Relaxed structures: Fddd TiSi2(111) on I4/mmm Gd2BiO2(103)

6 cells of TiSi2(111) on 4 of Gd2BiO2(103), with [2-1-1] along [010]; the film is strained by +2.9% and −0.2% in the plane and −0.2% along its normal. The learned potential PET-MAD placed the film on the substrate, for up to three pairs of terminations. DFT then relaxed up to 6 Å on each side of the interface, with the rest of the substrate held and the rest of the film rigid, and the same atoms of each slab alone.

The interface (16 Bi, 32 Gd, 32 O, 96 Si and 48 Ti atoms), relaxed in r2SCAN+rVV10:
224
Lattice="-7.7642 0 0 0 -17.8379 0 0 0 40.32" pbc="T T F"
O -3.883 -14.156 7.4
O -0.001 -14.156 7.4
O -5.824 -5.237 7.4
O -1.942 -5.237 7.4
Gd -5.829 -13.345 8.088
Gd -1.947 -13.345 8.088
Gd -3.888 -4.426 8.088
Gd -0.006 -4.426 8.088
Gd -3.885 -16.206 8.244
Gd -0.003 -16.206 8.244
Bi -3.897 -10.383 8.203
Bi -0.014 -10.383 8.203
Gd -5.826 -7.287 8.244
Gd -1.944 -7.287 8.244
Bi -5.838 -1.465 8.203
Bi -1.955 -1.465 8.203
O -5.825 -15.39 8.874
O -1.943 -15.39 8.874
O -3.884 -6.471 8.874
O -0.002 -6.471 8.874
O -3.883 -16.553 10.38
O -0.001 -16.553 10.38
O -5.824 -7.634 10.38
O -1.942 -7.634 10.38
Gd -5.826 -15.74 11.111
Gd -1.944 -15.74 11.111
Bi -7.762 -12.79 11.061
Bi -3.88 -12.79 11.061
Gd -5.825 -9.762 11.069
Gd -1.943 -9.762 11.069
Gd -3.885 -6.821 11.111
Gd -0.003 -6.821 11.111
Bi -5.821 -3.871 11.061
Bi -1.939 -3.871 11.061
Gd -3.884 -0.843 11.069
Gd -0.002 -0.843 11.069
O -3.884 -8.919 11.786
O -0.002 -8.919 11.786
O -5.825 0 11.786
O -1.943 0 11.786
O -5.81 -10.184 13.271
O -1.923 -10.189 13.256
O -3.889 -1.311 13.259
O -0.01 -1.291 13.27
Bi -2.003 -6.27 13.842
Bi -5.795 -6.213 13.808
Bi -7.731 -15.268 13.945
Gd -5.785 -12.352 13.915
Gd -1.908 -12.348 13.898
Bi -3.882 -15.366 14.03
Gd -7.753 -9.336 13.987
Gd -3.864 -9.331 13.985
Gd -3.876 -3.41 14.047
Gd -0.032 -3.406 14.01
Gd -5.827 -0.424 13.99
Gd -1.956 -0.443 14.008
O -7.727 -11.485 14.649
O -3.851 -11.492 14.643
O -5.833 -2.537 14.77
O -1.958 -2.546 14.844
O -1.88 -12.78 16.138
O -5.758 -12.791 16.184
O -0.026 -3.905 16.198
O -3.904 -3.888 16.288
Gd -0.113 -6.154 16.585
Bi -3.868 -17.629 16.673
Gd -1.837 -14.951 16.727
Gd -7.7 -11.908 16.815
Gd -3.817 -11.824 16.815
Bi -1.965 -8.9 16.775
Gd -3.903 -6.056 16.843
Bi -0.065 -0.013 16.803
Gd -5.768 -14.947 16.867
Gd -5.848 -2.988 16.939
Bi -5.758 -8.936 17.003
Gd -1.921 -3.158 17.073
O -3.761 -14.071 17.496
O -5.97 -5.305 17.534
O -7.729 -14.068 17.653
O -1.917 -5.407 17.672
Si -6.758 -5.039 19.054
Si -3.741 -13.87 19.196
Si -3.465 -7.943 19.152
Si -3.82 -1.68 19.174
Si -7.5 -16.712 19.26
Si -0.27 -10.388 19.303
Si -7.681 -14.26 19.417
Si -7.605 -8.033 19.495
Si -3.786 -17.138 19.633
Ti -1.341 -6.056 19.688
Si -7.69 -2.686 19.762
Si -3.91 -11.457 19.873
Ti -5.462 -9.459 20.012
Ti -1.494 -0.619 20.047
Si -3.851 -5.542 20.132
Ti -1.605 -12.478 20.22
Ti -5.468 -15.398 20.278
Ti -5.284 -3.44 20.303
Ti -2.206 -15.401 20.897
Ti -6.163 -12.54 20.9
Ti -6.119 -0.578 20.932
Ti -2.281 -9.539 20.964
Ti -2.258 -3.495 20.999
Ti -6.092 -6.5 21.094
Si -7.654 -4.478 21.428
Si -3.937 -7.67 21.512
Si -7.635 -16.386 21.593
Si -3.809 -13.428 21.567
Si -7.639 -10.565 21.57
Si -3.754 -1.531 21.555
Si -0.681 -7.49 22.106
Si -4.508 -16.448 22.288
Si -0.683 -13.491 22.288
Si -4.573 -10.496 22.26
Si -0.658 -1.571 22.254
Si -4.52 -4.518 22.399
Si -2.235 -17.463 22.538
Si -2.22 -5.564 22.546
Si -6.182 -14.483 22.604
Si -2.282 -11.53 22.598
Si -6.206 -8.598 22.552
Si -6.148 -2.575 22.61
Si -6.895 -17.55 23.54
Si -2.996 -8.604 23.542
Si -6.907 -5.639 23.512
Si -3.011 -14.549 23.554
Si -6.899 -11.607 23.583
Si -2.997 -2.65 23.554
Ti -0.669 -9.54 23.792
Ti -4.544 -6.593 23.838
Ti -0.657 -3.601 23.829
Ti -4.534 -0.621 23.844
Ti -0.671 -15.497 23.869
Ti -4.552 -12.521 23.86
Ti -5.304 -15.56 24.775
Ti -1.422 -12.588 24.775
Ti -5.304 -9.614 24.775
Ti -1.422 -6.641 24.775
Ti -5.304 -3.668 24.775
Ti -1.422 -0.696 24.775
Si -2.949 -16.517 25.086
Si -6.831 -13.544 25.086
Si -2.949 -10.571 25.086
Si -6.831 -7.598 25.086
Si -2.949 -4.625 25.086
Si -6.831 -1.652 25.086
Si -7.596 -16.529 26.012
Si -3.714 -13.556 26.012
Si -7.596 -10.583 26.012
Si -3.714 -7.61 26.012
Si -7.596 -4.637 26.012
Si -3.714 -1.664 26.012
Si -5.338 -17.6 26.301
Si -1.456 -14.627 26.301
Si -5.338 -11.654 26.301
Si -1.456 -8.681 26.301
Si -5.338 -5.708 26.301
Si -1.456 -2.735 26.301
Si -2.222 -17.611 27.224
Si -6.104 -14.638 27.224
Si -2.222 -11.665 27.224
Si -6.104 -8.692 27.224
Si -2.222 -5.719 27.224
Si -6.104 -2.746 27.224
Ti -3.75 -15.595 27.54
Ti -7.632 -12.622 27.54
Ti -3.75 -9.649 27.54
Ti -7.632 -6.676 27.54
Ti -3.75 -3.703 27.54
Ti -7.632 -0.73 27.54
Ti -0.614 -15.666 28.451
Ti -4.496 -12.693 28.451
Ti -0.614 -9.72 28.451
Ti -4.496 -6.747 28.451
Ti -0.614 -3.774 28.451
Ti -4.496 -0.801 28.451
Si -6.025 -16.568 28.755
Si -2.143 -13.595 28.755
Si -6.025 -10.622 28.755
Si -2.143 -7.649 28.755
Si -6.025 -4.676 28.755
Si -2.143 -1.703 28.755
Si -2.892 -16.653 29.727
Si -6.774 -13.68 29.727
Si -2.892 -10.707 29.727
Si -6.774 -7.734 29.727
Si -2.892 -4.761 29.727
Si -6.774 -1.788 29.727
Si -0.612 -17.711 30.008
Si -4.494 -14.738 30.008
Si -0.612 -11.765 30.008
Si -4.494 -8.792 30.008
Si -0.612 -5.819 30.008
Si -4.494 -2.846 30.008
Si -5.273 -17.749 30.717
Si -1.391 -14.776 30.717
Si -5.273 -11.803 30.717
Si -1.391 -8.83 30.717
Si -5.273 -5.857 30.717
Si -1.391 -2.884 30.717
Ti -6.773 -15.715 31.345
Ti -2.891 -12.742 31.345
Ti -6.773 -9.769 31.345
Ti -2.891 -6.796 31.345
Ti -6.773 -3.823 31.345
Ti -2.891 -0.85 31.345
Ti -3.606 -15.794 32.145
Ti -7.488 -12.821 32.145
Ti -3.606 -9.848 32.145
Ti -7.488 -6.875 32.145
Ti -3.606 -3.902 32.145
Ti -7.488 -0.929 32.145
Si -1.3 -16.877 32.477
Si -5.182 -13.904 32.477
Si -1.3 -10.931 32.477
Si -5.182 -7.958 32.477
Si -1.3 -4.985 32.477
Si -5.182 -2.012 32.477
Si -5.308 -17.506 33.034
Si -1.426 -14.534 33.034
Si -5.308 -11.56 33.034
Si -1.426 -8.588 33.034
Si -5.308 -5.615 33.034
Si -1.426 -2.642 33.034

The strained slab of Fddd TiSi2(111) alone (96 Si and 48 Ti atoms), relaxed in r2SCAN+rVV10:
144
Lattice="-7.7642 0 0 0 -17.8379 0 0 0 26.88" pbc="T T F"
Si -7.584 -16.621 6.496
Si -3.701 -13.648 6.496
Si -7.584 -10.675 6.496
Si -3.701 -7.702 6.496
Si -7.584 -4.729 6.496
Si -3.701 -1.756 6.496
Si -3.827 -17.266 7.113
Si -7.709 -14.293 7.113
Si -3.827 -11.32 7.113
Si -7.71 -8.347 7.113
Si -3.827 -5.374 7.113
Si -7.709 -2.401 7.113
Ti -5.391 -15.362 7.418
Ti -1.509 -12.389 7.418
Ti -5.391 -9.416 7.418
Ti -1.509 -6.443 7.418
Ti -5.391 -3.47 7.418
Ti -1.509 -0.497 7.418
Ti -2.218 -15.434 8.231
Ti -6.1 -12.461 8.231
Ti -2.218 -9.489 8.231
Ti -6.1 -6.515 8.231
Ti -2.218 -3.542 8.231
Ti -6.1 -0.57 8.231
Si -7.648 -16.424 8.828
Si -3.766 -13.451 8.828
Si -7.648 -10.478 8.828
Si -3.766 -7.505 8.828
Si -7.648 -4.532 8.828
Si -3.766 -1.559 8.828
Si -4.518 -16.427 9.56
Si -0.636 -13.454 9.56
Si -4.518 -10.481 9.56
Si -0.636 -7.508 9.56
Si -4.518 -4.535 9.56
Si -0.636 -1.562 9.56
Si -2.252 -17.469 9.855
Si -6.134 -14.496 9.855
Si -2.252 -11.523 9.855
Si -6.134 -8.55 9.855
Si -2.252 -5.577 9.855
Si -6.134 -2.604 9.855
Si -6.859 -17.527 10.832
Si -2.977 -14.554 10.831
Si -6.859 -11.581 10.832
Si -2.977 -8.608 10.831
Si -6.859 -5.635 10.832
Si -2.977 -2.662 10.832
Ti -0.628 -15.485 11.114
Ti -4.51 -12.512 11.114
Ti -0.628 -9.539 11.114
Ti -4.51 -6.566 11.114
Ti -0.628 -3.593 11.114
Ti -4.51 -0.62 11.114
Ti -5.278 -15.555 12.057
Ti -1.396 -12.582 12.057
Ti -5.278 -9.609 12.057
Ti -1.396 -6.636 12.057
Ti -5.278 -3.663 12.057
Ti -1.396 -0.69 12.057
Si -2.922 -16.511 12.369
Si -6.804 -13.538 12.369
Si -2.922 -10.565 12.369
Si -6.804 -7.592 12.369
Si -2.922 -4.619 12.369
Si -6.804 -1.647 12.369
Si -7.569 -16.524 13.295
Si -3.687 -13.551 13.295
Si -7.569 -10.578 13.295
Si -3.687 -7.605 13.295
Si -7.569 -4.632 13.295
Si -3.687 -1.659 13.295
Si -5.311 -17.595 13.584
Si -1.429 -14.622 13.584
Si -5.311 -11.649 13.584
Si -1.429 -8.676 13.584
Si -5.311 -5.703 13.584
Si -1.429 -2.73 13.584
Si -2.195 -17.606 14.506
Si -6.077 -14.633 14.506
Si -2.195 -11.66 14.506
Si -6.077 -8.687 14.506
Si -2.195 -5.714 14.506
Si -6.077 -2.741 14.506
Ti -3.723 -15.589 14.823
Ti -7.605 -12.617 14.823
Ti -3.723 -9.644 14.823
Ti -7.605 -6.671 14.823
Ti -3.723 -3.698 14.823
Ti -7.605 -0.725 14.823
Ti -0.587 -15.661 15.734
Ti -4.469 -12.688 15.734
Ti -0.587 -9.714 15.734
Ti -4.469 -6.741 15.734
Ti -0.587 -3.768 15.734
Ti -4.469 -0.796 15.734
Si -5.998 -16.563 16.038
Si -2.116 -13.59 16.038
Si -5.998 -10.617 16.038
Si -2.116 -7.644 16.038
Si -5.998 -4.671 16.038
Si -2.116 -1.698 16.038
Si -2.865 -16.648 17.01
Si -6.747 -13.675 17.01
Si -2.865 -10.702 17.01
Si -6.747 -7.729 17.01
Si -2.865 -4.756 17.01
Si -6.747 -1.783 17.01
Si -0.585 -17.705 17.291
Si -4.468 -14.732 17.291
Si -0.585 -11.759 17.291
Si -4.468 -8.786 17.291
Si -0.585 -5.813 17.291
Si -4.468 -2.84 17.291
Si -5.246 -17.744 17.999
Si -1.364 -14.771 17.999
Si -5.246 -11.798 17.999
Si -1.364 -8.825 17.999
Si -5.246 -5.852 17.999
Si -1.364 -2.879 17.999
Ti -6.746 -15.71 18.627
Ti -2.864 -12.737 18.627
Ti -6.746 -9.764 18.627
Ti -2.864 -6.791 18.627
Ti -6.746 -3.818 18.627
Ti -2.864 -0.845 18.627
Ti -3.579 -15.789 19.428
Ti -7.461 -12.816 19.428
Ti -3.579 -9.843 19.428
Ti -7.461 -6.87 19.428
Ti -3.579 -3.897 19.428
Ti -7.461 -0.924 19.428
Si -1.273 -16.872 19.759
Si -5.155 -13.899 19.759
Si -1.273 -10.926 19.759
Si -5.155 -7.953 19.759
Si -1.273 -4.98 19.759
Si -5.155 -2.007 19.759
Si -5.281 -17.501 20.317
Si -1.399 -14.528 20.317
Si -5.281 -11.555 20.317
Si -1.399 -8.582 20.317
Si -5.281 -5.609 20.317
Si -1.399 -2.636 20.317
